Relaxed structures from a DFT study of N on C's site at the threading edge (a-type) dislocation in SiC (P63mc)

They can include metastable forms and reference structures, such as a clean host or a free molecule. Learned potentials proposed many of the starting structures, and made any amorphous part.

The defect in the dipole's cell (C239NSi240, charge +1), relaxed in r2SCAN:
480
Lattice="13.9724 -16.1839 0.0157 16.7774 16.1839 -0.0009 0 0 10.0766" pbc="T T T"
Si 3.009 -3.272 0.006
Si 8.904 -3.335 0.008
Si 11.855 -3.201 0.007
Si 9.948 -0.527 0.007
Si 16.022 -0.383 0.008
Si 26.496 -0.406 0.013
Si 23.337 -0.293 0.021
Si 4.047 2.109 0.01
Si 7.648 2.096 0.023
Si 9.008 4.912 0.002
Si 18.171 5.13 0.006
Si 24.194 5.056 0.01
Si 21.184 5.196 0.013
Si 19.655 7.72 0.005
Si 16.811 13.044 0
Si 4.808 -0.774 0.075
Si 7.115 -0.806 0.11
Si 19.164 -0.245 0.069
C 5.959 -3.476 1.849
C 22.571 2.488 1.848
C 19.72 2.613 1.834
C 14.84 -13.966 1.9
C 10.425 -11.254 1.89
C 13.494 -11.275 1.898
C 16.628 -11.311 1.908
C 8.999 -8.597 1.883
C 12.039 -8.607 1.892
C 15.119 -8.587 1.9
C 18.235 -8.563 1.907
C 21.333 -8.541 1.91
C 7.484 -6.016 1.876
C 10.506 -5.966 1.886
C 13.534 -5.904 1.895
C 16.623 -5.839 1.899
C 22.9 -5.76 1.906
C 19.763 -5.724 1.912
C 8.91 -3.371 1.883
C 3.023 -3.267 1.887
C 11.856 -3.226 1.895
C 14.892 -3.163 1.896
C 24.611 -3.077 1.907
C 18.029 -3.045 1.901
C 21.386 -2.944 1.893
C 7.302 -0.766 1.934
C 4.679 -0.682 1.926
C 1.835 -0.494 1.875
C 10.037 -0.548 1.885
C 12.975 -0.457 1.89
C 15.986 -0.389 1.895
C 26.524 -0.413 1.901
C 29.587 -0.445 1.898
C 23.42 -0.308 1.903
C 18.968 -0.11 1.889
C 4.103 2.098 1.897
C 7.503 2.056 1.904
C 10.777 2.211 1.893
C 28.507 2.25 1.893
C 13.881 2.299 1.882
C 25.477 2.303 1.884
C 16.85 2.409 1.864
C 5.819 4.816 1.894
C 8.977 4.885 1.901
C 12.102 4.973 1.891
C 15.153 5.041 1.882
C 24.193 5.025 1.881
C 18.145 5.122 1.876
C 21.179 5.12 1.868
C 22.723 7.64 1.878
C 10.469 7.67 1.893
C 13.56 7.7 1.887
C 16.606 7.723 1.882
C 19.651 7.687 1.88
C 21.201 10.211 1.874
C 18.178 10.328 1.883
C 12.054 10.388 1.889
C 15.136 10.38 1.885
C 16.817 13.03 1.887
C 13.762 13.064 1.888
Si 13.207 -14.861 2.527
Si 11.921 -12.163 2.526
Si 15.018 -12.184 2.524
Si 10.503 -9.493 2.525
Si 13.568 -9.494 2.526
Si 16.672 -9.492 2.526
Si 19.789 -9.509 2.526
Si 9.004 -6.86 2.523
Si 5.948 -6.821 2.522
Si 12.033 -6.839 2.524
Si 15.099 -6.783 2.525
Si 18.217 -6.711 2.527
Si 21.327 -6.681 2.532
Si 4.451 -4.251 2.515
Si 7.456 -4.298 2.514
Si 10.425 -4.215 2.521
Si 13.416 -4.119 2.523
Si 16.516 -4.029 2.524
Si 26.138 -4.007 2.535
Si 22.971 -3.941 2.548
Si 19.726 -3.847 2.54
Si 5.98 -1.774 2.51
Si 8.732 -1.626 2.52
Si 3.192 -1.504 2.533
Si 11.573 -1.441 2.519
Si 14.564 -1.376 2.512
Si 24.906 -1.305 2.544
Si 28 -1.346 2.533
Si 17.683 -1.248 2.5
Si 5.707 0.979 2.472
Si 9.283 1.172 2.505
Si 2.368 1.255 2.506
Si 12.438 1.318 2.511
Si 15.471 1.391 2.506
Si 23.92 1.446 2.532
Si 26.919 1.356 2.528
Si 18.39 1.543 2.478
Si 4.209 3.915 2.502
Si 7.419 3.894 2.501
Si 10.591 4.016 2.51
Si 13.678 4.09 2.513
Si 25.651 4.07 2.525
Si 16.688 4.168 2.511
Si 22.661 4.227 2.536
Si 19.66 4.308 2.53
Si 8.928 6.721 2.517
Si 12.033 6.776 2.517
Si 15.095 6.815 2.517
Si 21.181 6.846 2.521
Si 24.237 6.764 2.525
Si 18.119 6.854 2.522
Si 19.665 9.416 2.521
Si 10.481 9.49 2.519
Si 13.585 9.486 2.518
Si 16.636 9.477 2.52
Si 18.268 12.08 2.521
Si 15.256 12.15 2.519
Si 17.062 14.805 2.516
Si 21.092 1.793 2.648
Si 21.889 -1.262 2.66
C 5.959 -1.864 4.327
C 13.256 -14.866 4.426
C 11.941 -12.17 4.421
C 15.036 -12.187 4.424
C 10.509 -9.503 4.416
C 13.576 -9.501 4.422
C 16.678 -9.494 4.428
C 19.792 -9.523 4.435
C 9.005 -6.873 4.406
C 12.032 -6.851 4.416
C 5.944 -6.834 4.402
C 15.095 -6.791 4.425
C 18.219 -6.716 4.434
C 21.329 -6.693 4.439
C 4.444 -4.281 4.387
C 7.456 -4.329 4.391
C 10.421 -4.241 4.404
C 13.395 -4.134 4.418
C 16.499 -4.039 4.429
C 26.162 -4.016 4.435
C 19.736 -3.832 4.443
C 8.756 -1.702 4.4
C 3.235 -1.527 4.407
C 11.53 -1.469 4.414
C 14.507 -1.402 4.41
C 28.059 -1.358 4.426
C 17.608 -1.301 4.394
C 21.966 -1.281 4.406
C 24.977 -1.305 4.428
C 5.654 1.056 4.416
C 9.259 1.173 4.422
C 2.406 1.258 4.417
C 12.386 1.307 4.417
C 26.969 1.347 4.421
C 15.413 1.382 4.411
C 23.966 1.428 4.413
C 18.316 1.581 4.394
C 21.124 1.689 4.39
C 4.213 3.923 4.412
C 7.41 3.866 4.415
C 10.578 4.005 4.415
C 13.66 4.075 4.413
C 25.663 4.06 4.417
C 16.673 4.162 4.408
C 22.673 4.22 4.409
C 19.652 4.288 4.406
C 8.923 6.706 4.419
C 12.032 6.763 4.417
C 15.093 6.805 4.411
C 18.116 6.845 4.404
C 21.177 6.831 4.402
C 24.24 6.76 4.408
C 19.663 9.402 4.399
C 10.489 9.471 4.423
C 13.594 9.477 4.415
C 16.644 9.469 4.407
C 15.282 12.139 4.41
C 18.287 12.068 4.4
C 17.116 14.789 4.411
C 22.983 -3.976 4.456
Si 14.875 -13.972 5.047
Si 10.444 -11.262 5.045
Si 13.512 -11.283 5.044
Si 16.636 -11.316 5.041
Si 9.006 -8.601 5.044
Si 12.045 -8.615 5.044
Si 15.121 -8.595 5.044
Si 18.237 -8.575 5.046
Si 21.331 -8.555 5.048
Si 7.482 -6.031 5.042
Si 10.502 -5.981 5.043
Si 13.524 -5.916 5.043
Si 16.614 -5.852 5.045
Si 19.766 -5.739 5.045
Si 5.955 -3.521 5.045
Si 8.899 -3.424 5.048
Si 3.048 -3.28 5.034
Si 11.826 -3.243 5.042
Si 14.857 -3.18 5.042
Si 18.01 -3.071 5.047
Si 24.643 -3.084 5.05
Si 4.792 -0.7 5.001
Si 12.897 -0.47 5.046
Si 15.868 -0.377 5.046
Si 26.598 -0.425 5.046
Si 23.488 -0.345 5.024
Si 7.494 2.014 5.039
Si 4.105 2.111 5.023
Si 10.746 2.206 5.038
Si 28.549 2.24 5.048
Si 13.833 2.288 5.041
Si 25.518 2.288 5.046
Si 16.792 2.414 5.048
Si 22.594 2.465 5.031
Si 19.73 2.557 5.038
Si 5.818 4.803 5.031
Si 8.966 4.862 5.028
Si 12.087 4.961 5.034
Si 15.136 5.035 5.037
Si 24.208 5.027 5.043
Si 18.136 5.116 5.04
Si 21.177 5.113 5.035
Si 22.723 7.636 5.039
Si 10.47 7.654 5.035
Si 13.559 7.693 5.036
Si 16.605 7.72 5.038
Si 19.647 7.685 5.037
Si 21.198 10.201 5.039
Si 18.186 10.325 5.036
Si 12.067 10.378 5.037
Si 15.149 10.374 5.037
Si 16.851 13.023 5.036
Si 13.799 13.057 5.035
Si 22.913 -5.784 5.055
Si 21.44 -2.939 5.062
Si 7.271 -1.023 5.096
Si 9.961 -0.564 5.063
Si 1.914 -0.503 5.057
Si 29.656 -0.454 5.054
Si 18.673 -0.058 5.105
C 14.862 -13.968 6.942
C 13.503 -11.272 6.934
C 16.627 -11.308 6.936
C 10.438 -11.249 6.931
C 9.007 -8.579 6.924
C 12.041 -8.597 6.931
C 15.118 -8.586 6.937
C 18.235 -8.576 6.944
C 21.334 -8.551 6.948
C 7.485 -6.001 6.916
C 10.497 -5.948 6.925
C 13.525 -5.897 6.933
C 16.618 -5.845 6.942
C 19.755 -5.742 6.946
C 5.954 -3.5 6.906
C 8.872 -3.353 6.914
C 3.041 -3.28 6.904
C 11.819 -3.22 6.925
C 14.866 -3.163 6.932
C 18.011 -3.065 6.943
C 24.598 -3.065 6.948
C 5.133 -0.785 6.875
C 6.773 -0.81 6.888
C 9.807 -0.551 6.94
C 2.035 -0.509 6.939
C 12.871 -0.466 6.931
C 29.677 -0.451 6.942
C 15.909 -0.406 6.925
C 26.598 -0.419 6.938
C 18.941 -0.299 6.89
C 23.551 -0.336 6.912
C 4.105 2.114 6.927
C 7.584 2.088 6.937
C 10.794 2.227 6.934
C 28.537 2.246 6.937
C 13.875 2.295 6.931
C 25.512 2.301 6.934
C 16.862 2.375 6.929
C 19.739 2.591 6.918
C 22.624 2.551 6.915
C 5.829 4.796 6.933
C 8.993 4.898 6.924
C 12.108 4.984 6.926
C 15.161 5.038 6.924
C 18.153 5.126 6.918
C 24.208 5.056 6.922
C 21.18 5.17 6.924
C 10.47 7.679 6.931
C 13.565 7.706 6.927
C 16.611 7.73 6.92
C 19.648 7.71 6.914
C 22.723 7.667 6.916
C 21.197 10.222 6.913
C 18.183 10.338 6.916
C 12.053 10.397 6.931
C 15.145 10.387 6.924
C 16.847 13.033 6.92
C 13.778 13.067 6.925
C 22.883 -5.744 6.955
C 21.318 -2.88 6.964
Si 4.58 -2.492 7.545
Si 22.329 0.838 7.532
Si 20.117 0.9 7.54
Si 21.193 3.479 7.523
Si 16.519 -13.111 7.57
Si 13.354 -13.049 7.568
Si 11.992 -10.369 7.565
Si 15.083 -10.389 7.565
Si 18.228 -10.432 7.567
Si 8.97 -10.312 7.565
Si 7.492 -7.713 7.562
Si 10.525 -7.702 7.564
Si 13.57 -7.689 7.564
Si 16.664 -7.67 7.565
Si 19.778 -7.613 7.567
Si 5.958 -5.182 7.563
Si 8.965 -5.097 7.566
Si 11.97 -5.005 7.562
Si 15.027 -4.965 7.563
Si 18.14 -4.887 7.564
Si 24.487 -4.867 7.568
Si 21.316 -4.781 7.571
Si 7.343 -2.547 7.568
Si 10.248 -2.332 7.563
Si 13.258 -2.257 7.561
Si 16.334 -2.199 7.561
Si 26.254 -2.193 7.567
Si 19.526 -2.076 7.553
Si 23.074 -2.084 7.566
Si 3.756 0.34 7.566
Si 8.088 0.336 7.586
Si 0.56 0.445 7.56
Si 11.231 0.451 7.569
Si 14.286 0.517 7.568
Si 25.156 0.532 7.565
Si 28.207 0.477 7.57
Si 17.275 0.615 7.577
Si 5.837 2.926 7.57
Si 9.122 3.091 7.558
Si 12.274 3.194 7.56
Si 27.071 3.172 7.566
Si 15.31 3.266 7.563
Si 24.134 3.329 7.558
Si 18.241 3.402 7.557
Si 7.387 5.772 7.554
Si 10.517 5.86 7.555
Si 13.608 5.922 7.557
Si 16.632 5.984 7.559
Si 19.65 6.001 7.557
Si 22.723 5.96 7.559
Si 21.189 8.514 7.559
Si 8.904 8.591 7.557
Si 12.017 8.598 7.556
Si 15.093 8.619 7.557
Si 18.14 8.597 7.556
Si 19.728 11.161 7.556
Si 13.632 11.288 7.555
Si 16.703 11.265 7.555
Si 18.423 13.902 7.555
Si 15.38 13.96 7.554
C 8.95 -10.31 9.447
C 7.487 -7.709 9.442
C 5.961 -5.155 9.434
C 8.979 -5.084 9.449
C 4.523 -2.48 9.428
C 7.401 -2.507 9.434
C 3.566 0.367 9.435
C 8.288 0.374 9.442
C 11.346 0.474 9.45
C 17.448 0.62 9.444
C 20.406 0.925 9.429
C 22.035 0.881 9.427
C 15.369 3.28 9.443
C 24.069 3.333 9.434
C 18.311 3.405 9.424
N 21.195 3.521 9.432
C 22.708 5.948 9.438
C 16.652 5.984 9.443
C 19.671 5.989 9.438
C 21.194 8.517 9.441
C 15.094 8.623 9.449
C 18.142 8.593 9.444
C 19.715 11.163 9.445
C 16.688 11.271 9.449
C 18.373 13.912 9.446
C 15.331 13.967 9.449
C 14.431 -15.726 9.46
C 16.488 -13.101 9.473
C 13.311 -13.039 9.463
C 11.973 -10.361 9.457
C 15.07 -10.381 9.467
C 18.227 -10.431 9.474
C 10.523 -7.696 9.452
C 13.569 -7.678 9.461
C 16.667 -7.66 9.467
C 19.777 -7.599 9.474
C 22.877 -7.584 9.476
C 11.986 -4.988 9.457
C 15.045 -4.948 9.461
C 18.153 -4.866 9.467
C 24.473 -4.855 9.47
C 21.315 -4.774 9.476
C 10.3 -2.308 9.452
C 13.312 -2.238 9.457
C 16.389 -2.176 9.462
C 26.205 -2.183 9.468
C 23.02 -2.076 9.473
C 19.582 -2.039 9.478
C 14.393 0.534 9.455
C 28.119 0.488 9.463
C 25.02 0.552 9.464
C 5.842 2.885 9.467
C 9.159 3.107 9.465
C 12.322 3.209 9.456
C 27.02 3.184 9.453
C 7.389 5.775 9.461
C 10.531 5.871 9.459
C 13.626 5.931 9.451
C 12.017 8.607 9.454
C 13.614 11.296 9.451
Si 14.811 -13.962 10.086
Si 13.482 -11.265 10.085
Si 16.61 -11.303 10.087
Si 10.419 -11.239 10.084
Si 9 -8.572 10.083
Si 12.036 -8.59 10.083
Si 15.114 -8.578 10.083
Si 18.234 -8.571 10.085
Si 21.333 -8.542 10.088
Si 7.483 -5.981 10.081
Si 10.505 -5.94 10.082
Si 13.535 -5.885 10.081
Si 16.627 -5.833 10.081
Si 19.756 -5.74 10.088
Si 22.884 -5.739 10.085
Si 5.955 -3.436 10.064
Si 14.901 -3.145 10.08
Si 24.574 -3.051 10.087
Si 18.044 -3.042 10.079
Si 21.323 -2.91 10.073
Si 1.904 -0.497 10.069
Si 12.963 -0.447 10.081
Si 29.593 -0.442 10.088
Si 10.85 2.24 10.079
Si 13.934 2.31 10.075
Si 25.453 2.312 10.082
Si 28.483 2.254 10.084
Si 16.93 2.386 10.067
Si 22.576 2.52 10.072
Si 19.795 2.564 10.067
Si 5.829 4.795 10.071
Si 12.127 4.996 10.076
Si 15.179 5.051 10.075
Si 10.475 7.688 10.074
Si 13.567 7.717 10.074
Si 16.614 7.735 10.077
Si 22.723 7.675 10.081
Si 21.202 10.243 10.078
Si 18.174 10.341 10.078
Si 12.044 10.407 10.073
Si 15.133 10.395 10.075
Si 13.745 13.079 10.074

The defect in the dipole's cell (C239NSi240, charge +1), relaxed in r2SCAN:
480
Lattice="13.9724 -16.1839 0.0157 16.7774 16.1839 -0.0009 0 0 10.0766" pbc="T T T"
Si 3.01 -3.269 0.006
Si 8.906 -3.334 0.008
Si 11.856 -3.201 0.007
Si 9.951 -0.527 0.007
Si 16.024 -0.385 0.009
Si 26.485 -0.409 0.015
Si 23.319 -0.317 0.031
Si 4.045 2.11 0.011
Si 7.647 2.096 0.023
Si 10.847 2.24 0.003
Si 9.007 4.911 0.002
Si 21.181 5.195 0.01
Si 16.811 13.046 0.001
Si 13.746 13.078 -0.001
Si 4.809 -0.771 0.076
Si 7.117 -0.805 0.111
Si 19.132 -0.248 0.063
C 5.961 -3.473 1.85
C 19.717 2.588 1.832
C 14.839 -13.965 1.901
C 10.424 -11.255 1.89
C 13.494 -11.275 1.899
C 16.627 -11.31 1.908
C 8.998 -8.597 1.883
C 12.039 -8.607 1.893
C 15.119 -8.586 1.9
C 18.235 -8.562 1.907
C 21.333 -8.542 1.91
C 7.485 -6.013 1.876
C 10.507 -5.966 1.886
C 13.535 -5.904 1.895
C 16.626 -5.838 1.898
C 22.901 -5.763 1.907
C 19.765 -5.725 1.912
C 8.913 -3.371 1.883
C 3.024 -3.264 1.888
C 11.859 -3.227 1.895
C 14.894 -3.163 1.896
C 24.612 -3.081 1.909
C 18.035 -3.044 1.899
C 21.387 -2.949 1.895
C 7.307 -0.765 1.934
C 4.681 -0.679 1.927
C 1.835 -0.493 1.876
C 10.04 -0.549 1.886
C 12.978 -0.458 1.89
C 15.993 -0.39 1.895
C 26.52 -0.415 1.903
C 29.585 -0.445 1.899
C 23.413 -0.316 1.906
C 18.981 -0.107 1.87
C 4.101 2.1 1.897
C 7.501 2.056 1.904
C 10.774 2.21 1.894
C 28.507 2.249 1.894
C 13.879 2.298 1.882
C 25.48 2.3 1.885
C 16.847 2.406 1.865
C 22.585 2.48 1.863
C 5.818 4.816 1.894
C 8.976 4.884 1.902
C 12.101 4.972 1.891
C 15.153 5.04 1.882
C 24.193 5.024 1.877
C 18.147 5.117 1.874
C 21.179 5.132 1.88
C 22.723 7.645 1.877
C 10.47 7.669 1.893
C 13.561 7.699 1.888
C 16.608 7.722 1.882
C 19.65 7.692 1.879
C 21.201 10.215 1.874
C 18.177 10.332 1.883
C 12.055 10.385 1.89
C 15.137 10.379 1.886
C 16.817 13.032 1.887
C 13.762 13.062 1.889
Si 13.206 -14.86 2.529
Si 11.919 -12.162 2.527
Si 15.016 -12.183 2.525
Si 10.5 -9.493 2.525
Si 13.567 -9.494 2.526
Si 16.671 -9.492 2.527
Si 19.789 -9.51 2.527
Si 9.003 -6.861 2.523
Si 5.949 -6.82 2.522
Si 12.033 -6.839 2.524
Si 15.099 -6.783 2.524
Si 18.218 -6.712 2.527
Si 21.328 -6.684 2.533
Si 7.457 -4.296 2.515
Si 4.452 -4.248 2.515
Si 10.426 -4.216 2.521
Si 13.417 -4.119 2.523
Si 16.518 -4.029 2.523
Si 26.141 -4.01 2.536
Si 19.729 -3.852 2.54
Si 5.983 -1.77 2.51
Si 8.735 -1.627 2.52
Si 3.193 -1.502 2.534
Si 11.576 -1.442 2.519
Si 14.567 -1.376 2.512
Si 24.905 -1.309 2.546
Si 27.999 -1.348 2.534
Si 17.694 -1.247 2.493
Si 5.701 0.984 2.473
Si 9.28 1.169 2.505
Si 2.366 1.256 2.507
Si 12.436 1.317 2.512
Si 15.468 1.391 2.507
Si 23.926 1.442 2.538
Si 26.92 1.355 2.53
Si 18.385 1.54 2.48
Si 4.207 3.916 2.502
Si 7.417 3.894 2.501
Si 10.59 4.015 2.511
Si 13.678 4.09 2.513
Si 25.648 4.07 2.525
Si 16.69 4.169 2.51
Si 22.659 4.232 2.533
Si 19.667 4.305 2.523
Si 8.928 6.72 2.517
Si 12.034 6.775 2.518
Si 15.097 6.815 2.517
Si 24.234 6.764 2.523
Si 18.124 6.853 2.52
Si 21.181 6.851 2.523
Si 19.666 9.419 2.521
Si 10.483 9.487 2.52
Si 13.587 9.485 2.518
Si 16.639 9.477 2.52
Si 15.258 12.149 2.52
Si 18.269 12.082 2.522
Si 17.062 14.806 2.517
Si 22.974 -3.947 2.55
Si 21.893 -1.272 2.665
Si 21.104 1.81 2.656
C 5.961 -1.861 4.327
C 13.256 -14.866 4.427
C 11.941 -12.171 4.422
C 15.035 -12.187 4.425
C 10.508 -9.503 4.416
C 13.576 -9.5 4.422
C 16.678 -9.494 4.429
C 19.792 -9.523 4.435
C 9.005 -6.873 4.406
C 12.033 -6.851 4.416
C 5.945 -6.831 4.402
C 15.097 -6.789 4.425
C 18.22 -6.716 4.434
C 21.329 -6.695 4.439
C 4.445 -4.278 4.387
C 7.458 -4.328 4.391
C 10.423 -4.242 4.404
C 13.398 -4.133 4.418
C 16.503 -4.036 4.428
C 26.162 -4.018 4.436
C 19.739 -3.836 4.443
C 8.76 -1.704 4.4
C 3.236 -1.524 4.409
C 11.534 -1.469 4.413
C 14.514 -1.402 4.409
C 28.057 -1.359 4.427
C 17.628 -1.299 4.392
C 21.961 -1.284 4.411
C 24.974 -1.309 4.431
C 5.652 1.06 4.417
C 9.258 1.172 4.422
C 2.405 1.26 4.417
C 12.385 1.306 4.417
C 26.97 1.345 4.422
C 15.411 1.381 4.411
C 23.97 1.419 4.415
C 18.311 1.578 4.393
C 21.12 1.675 4.397
C 4.211 3.924 4.412
C 7.409 3.866 4.416
C 10.577 4.004 4.415
C 13.66 4.074 4.413
C 25.662 4.057 4.418
C 16.673 4.162 4.407
C 22.672 4.217 4.406
C 19.652 4.281 4.403
C 8.923 6.705 4.42
C 12.032 6.762 4.417
C 15.094 6.804 4.411
C 18.118 6.843 4.403
C 21.177 6.839 4.4
C 24.238 6.759 4.407
C 19.663 9.406 4.399
C 10.49 9.469 4.423
C 13.595 9.475 4.415
C 16.645 9.468 4.407
C 15.283 12.139 4.411
C 18.287 12.071 4.401
C 17.115 14.79 4.413
C 22.984 -3.98 4.458
Si 14.874 -13.971 5.048
Si 10.442 -11.263 5.046
Si 13.511 -11.282 5.045
Si 16.634 -11.315 5.041
Si 9.003 -8.602 5.044
Si 12.043 -8.616 5.044
Si 15.121 -8.594 5.044
Si 18.237 -8.576 5.046
Si 21.332 -8.557 5.049
Si 7.482 -6.03 5.042
Si 10.501 -5.982 5.043
Si 13.524 -5.917 5.043
Si 16.616 -5.851 5.044
Si 19.767 -5.743 5.045
Si 5.956 -3.519 5.045
Si 8.901 -3.425 5.048
Si 3.049 -3.278 5.035
Si 11.827 -3.244 5.042
Si 14.86 -3.18 5.041
Si 18.016 -3.072 5.044
Si 4.794 -0.698 5.002
Si 12.899 -0.469 5.046
Si 15.873 -0.374 5.043
Si 26.597 -0.425 5.048
Si 23.487 -0.347 5.026
Si 7.49 2.013 5.039
Si 4.103 2.113 5.024
Si 10.744 2.206 5.038
Si 28.549 2.24 5.049
Si 13.831 2.288 5.041
Si 25.518 2.286 5.049
Si 16.79 2.416 5.047
Si 22.598 2.463 5.029
Si 19.726 2.554 5.039
Si 5.817 4.802 5.032
Si 8.965 4.861 5.028
Si 12.087 4.961 5.034
Si 15.136 5.035 5.037
Si 24.204 5.025 5.044
Si 18.14 5.114 5.04
Si 21.178 5.119 5.031
Si 22.721 7.638 5.04
Si 10.471 7.652 5.035
Si 13.561 7.692 5.037
Si 16.608 7.719 5.038
Si 19.649 7.687 5.038
Si 21.199 10.203 5.04
Si 18.187 10.326 5.036
Si 12.069 10.376 5.038
Si 15.151 10.373 5.038
Si 16.851 13.024 5.037
Si 13.8 13.056 5.036
Si 22.915 -5.787 5.055
Si 24.644 -3.088 5.051
Si 21.441 -2.945 5.062
Si 7.275 -1.026 5.098
Si 9.963 -0.565 5.063
Si 1.914 -0.502 5.058
Si 29.655 -0.453 5.055
Si 18.688 -0.052 5.105
C 14.861 -13.967 6.943
C 13.502 -11.271 6.935
C 16.626 -11.307 6.937
C 10.436 -11.249 6.932
C 9.006 -8.58 6.924
C 12.041 -8.597 6.931
C 15.118 -8.585 6.937
C 18.235 -8.576 6.945
C 21.333 -8.552 6.948
C 7.486 -5.999 6.916
C 10.498 -5.948 6.925
C 13.526 -5.897 6.933
C 16.62 -5.844 6.942
C 19.756 -5.744 6.946
C 5.955 -3.498 6.906
C 8.874 -3.352 6.914
C 3.041 -3.277 6.905
C 11.821 -3.22 6.925
C 14.869 -3.163 6.932
C 18.016 -3.064 6.942
C 24.597 -3.067 6.95
C 5.134 -0.783 6.876
C 6.774 -0.808 6.888
C 9.809 -0.551 6.94
C 2.034 -0.508 6.94
C 12.874 -0.467 6.931
C 29.674 -0.451 6.943
C 15.915 -0.407 6.923
C 26.593 -0.421 6.94
C 18.95 -0.296 6.904
C 23.542 -0.341 6.917
C 4.104 2.115 6.927
C 7.583 2.088 6.937
C 10.793 2.227 6.934
C 28.536 2.246 6.938
C 13.873 2.295 6.931
C 25.512 2.298 6.935
C 16.859 2.376 6.928
C 22.626 2.549 6.896
C 19.736 2.583 6.919
C 5.828 4.796 6.933
C 8.993 4.898 6.924
C 12.107 4.983 6.927
C 15.161 5.038 6.924
C 18.155 5.124 6.917
C 24.205 5.055 6.922
C 21.178 5.177 6.901
C 10.47 7.678 6.931
C 13.565 7.706 6.927
C 16.612 7.73 6.92
C 19.646 7.713 6.913
C 22.723 7.671 6.916
C 21.197 10.225 6.912
C 18.182 10.34 6.916
C 12.054 10.395 6.932
C 15.145 10.387 6.925
C 16.846 13.034 6.92
C 13.777 13.066 6.926
C 22.883 -5.746 6.956
C 21.318 -2.884 6.965
Si 4.581 -2.491 7.546
Si 19.533 -2.079 7.547
Si 20.133 0.907 7.51
Si 22.338 0.852 7.53
Si 21.198 3.49 7.544
Si 16.518 -13.11 7.571
Si 13.353 -13.049 7.569
Si 11.989 -10.369 7.566
Si 15.081 -10.389 7.566
Si 18.227 -10.432 7.567
Si 8.965 -10.313 7.565
Si 7.491 -7.712 7.563
Si 10.523 -7.703 7.564
Si 13.569 -7.69 7.564
Si 16.664 -7.67 7.565
Si 19.778 -7.615 7.567
Si 5.958 -5.181 7.563
Si 8.965 -5.097 7.567
Si 11.971 -5.005 7.562
Si 15.028 -4.965 7.562
Si 18.142 -4.887 7.562
Si 24.488 -4.87 7.569
Si 21.316 -4.785 7.571
Si 7.344 -2.547 7.569
Si 10.249 -2.332 7.563
Si 13.26 -2.258 7.56
Si 16.337 -2.2 7.559
Si 26.253 -2.195 7.568
Si 23.074 -2.09 7.568
Si 3.756 0.341 7.567
Si 8.089 0.337 7.586
Si 0.558 0.446 7.561
Si 11.232 0.452 7.569
Si 14.287 0.518 7.566
Si 25.152 0.533 7.566
Si 28.204 0.478 7.572
Si 17.274 0.621 7.571
Si 5.835 2.926 7.57
Si 9.121 3.091 7.558
Si 12.272 3.194 7.56
Si 27.07 3.171 7.568
Si 15.307 3.268 7.563
Si 24.129 3.326 7.559
Si 18.24 3.402 7.558
Si 7.386 5.771 7.554
Si 10.517 5.859 7.555
Si 13.608 5.922 7.557
Si 16.635 5.983 7.558
Si 19.656 6.002 7.558
Si 22.716 5.961 7.56
Si 21.189 8.515 7.559
Si 8.904 8.589 7.558
Si 12.018 8.596 7.556
Si 15.095 8.618 7.557
Si 18.141 8.599 7.557
Si 19.729 11.163 7.556
Si 13.633 11.287 7.556
Si 16.703 11.267 7.556
Si 18.423 13.904 7.556
Si 15.379 13.961 7.555
C 8.949 -10.311 9.447
C 7.49 -7.7 9.442
C 5.963 -5.151 9.434
C 8.982 -5.081 9.449
C 4.524 -2.477 9.429
C 7.403 -2.505 9.434
C 3.565 0.369 9.436
C 8.291 0.375 9.442
C 11.35 0.474 9.45
C 17.46 0.619 9.439
N 20.345 0.923 9.416
C 22.008 0.868 9.421
C 15.358 3.279 9.444
C 24.084 3.321 9.434
C 18.287 3.392 9.424
C 21.188 3.517 9.414
C 16.651 5.982 9.442
C 19.66 6.012 9.438
C 22.713 5.968 9.438
C 21.193 8.523 9.441
C 15.093 8.623 9.449
C 18.137 8.603 9.444
C 19.715 11.167 9.446
C 16.686 11.275 9.45
C 18.372 13.915 9.447
C 14.428 -15.725 9.461
C 16.487 -13.1 9.473
C 13.312 -13.039 9.464
C 11.973 -10.361 9.458
C 15.07 -10.38 9.467
C 18.227 -10.43 9.474
C 10.523 -7.696 9.452
C 13.569 -7.678 9.461
C 16.669 -7.657 9.467
C 19.777 -7.599 9.475
C 22.877 -7.586 9.476
C 11.987 -4.988 9.457
C 15.046 -4.947 9.461
C 18.159 -4.859 9.466
C 24.474 -4.86 9.471
C 21.314 -4.775 9.477
C 10.302 -2.307 9.452
C 13.315 -2.238 9.457
C 16.391 -2.175 9.461
C 26.202 -2.187 9.47
C 23.02 -2.09 9.475
C 19.593 -2.011 9.473
C 14.399 0.533 9.454
C 24.997 0.548 9.465
C 28.11 0.487 9.464
C 5.841 2.886 9.467
C 9.157 3.107 9.466
C 12.318 3.209 9.456
C 27.024 3.182 9.455
C 7.388 5.775 9.462
C 10.53 5.871 9.459
C 13.624 5.931 9.451
C 12.017 8.605 9.455
C 13.614 11.296 9.452
C 15.329 13.969 9.45
Si 14.81 -13.962 10.088
Si 13.481 -11.264 10.085
Si 16.609 -11.302 10.088
Si 10.416 -11.239 10.084
Si 8.997 -8.573 10.082
Si 12.035 -8.59 10.083
Si 15.113 -8.577 10.084
Si 18.234 -8.571 10.085
Si 21.333 -8.544 10.089
Si 7.485 -5.977 10.081
Si 10.505 -5.94 10.082
Si 13.535 -5.886 10.081
Si 16.629 -5.83 10.08
Si 19.757 -5.742 10.088
Si 22.885 -5.742 10.086
Si 5.956 -3.434 10.064
Si 14.901 -3.146 10.08
Si 24.578 -3.059 10.089
Si 18.044 -3.037 10.079
Si 21.331 -2.916 10.076
Si 1.902 -0.496 10.069
Si 12.966 -0.448 10.081
Si 29.588 -0.441 10.089
Si 13.928 2.311 10.075
Si 25.455 2.312 10.084
Si 28.484 2.254 10.086
Si 16.915 2.391 10.07
Si 22.56 2.544 10.08
Si 19.802 2.605 10.067
Si 5.828 4.795 10.072
Si 12.126 4.996 10.076
Si 15.178 5.052 10.075
Si 18.177 5.133 10.076
Si 24.185 5.054 10.079
Si 10.476 7.687 10.074
Si 13.568 7.716 10.075
Si 16.616 7.736 10.076
Si 19.65 7.729 10.079
Si 22.726 7.681 10.079
Si 21.202 10.246 10.078
Si 18.172 10.346 10.078
Si 12.046 10.404 10.074
Si 15.134 10.395 10.075
